Crystal record: Sr2OCl2 (Cmmm)

Sr2OCl2 was modelled from Ba2OCl2 (Cmmm; itself a randomly generated crystal) by replacing Ba by Sr.

r2SCAN: meta-GGA DFT (VASP), gave the structure
HSE06@PBE: hybrid DFT (GPAW), at the r2SCAN geometry
PBEsol: plane-wave DFT (Quantum ESPRESSO), relaxed for itself
SevenNet-0+D3(BJ): machine-learned potential, relaxed for itself

Computing times, on virtual CPUs of a shared server
Method | k-points | One run
r2SCAN (VASP) | 6×6×7 | not given
r2SCAN (GPAW) | 6×6×7 | 2.2 min on 8 CPUs
PBEsol (Quantum ESPRESSO) | 6×6×7 | not given
mBJ (VASP) | 6×6×7 | not given
HSE06@PBE (GPAW) | 3×3×4 | 1.8 min on 2 CPUs
SevenNet-0+D3(BJ) | n/a | under 1 s on 1 CPU
One run is the wall time to compute the 5-atom cell from scratch, at fixed geometry with those k-points, plus any analysis of its bands, orbitals and charges, which differs between methods.

A machine-learned potential finds that this structure, once disturbed, distorts and gains at least 49 meV per atom.

Property | r2SCAN | HSE06@PBE | PBEsol | SevenNet-0+D3(BJ)
Band gap (eV) | 3.88 | 5.07 | 3.40 | n/a
Formation energy (eV/atom) | −2.749 | n/a | −2.535 | −2.653
Volume per atom (Å³) | 24.06 | n/a | 23.22 | 23.65
Harmonic-mean electron mass (m_e) | 0.617 | n/a | 0.611 | n/a
Highest TO phonon at Γ (cm⁻¹) | n/a | n/a | n/a | 402

In r2SCAN the gap is indirect; the valence edge is mainly O p; the conduction edge is mainly Sr d. mBJ in the program VASP disagrees on the harmonic-mean electron mass, giving 0.821 m_e.

At 0 K, local-orbital LDA in the program SIESTA finds no imaginary vibration at the zone centre, though SevenNet-0+D3(BJ) finds it unstable, with imaginary vibration at the zone centre (down to 40i cm⁻¹).

The crystal is orthorhombic (Cmmm). Its primitive cell in extended XYZ format, in Å:
5
Lattice="2.532 -6.8396 0 2.532 6.8396 0 0 0 3.4732" pbc="T T T"
O 2.532 0 0
Cl 2.532 4.476 0
Cl 2.532 -4.476 0
Sr 2.532 -1.674 1.737
Sr 2.532 1.674 1.737

Sr has 6 Cl at 3.15 to 3.30 and 2 O at 2.41 Å.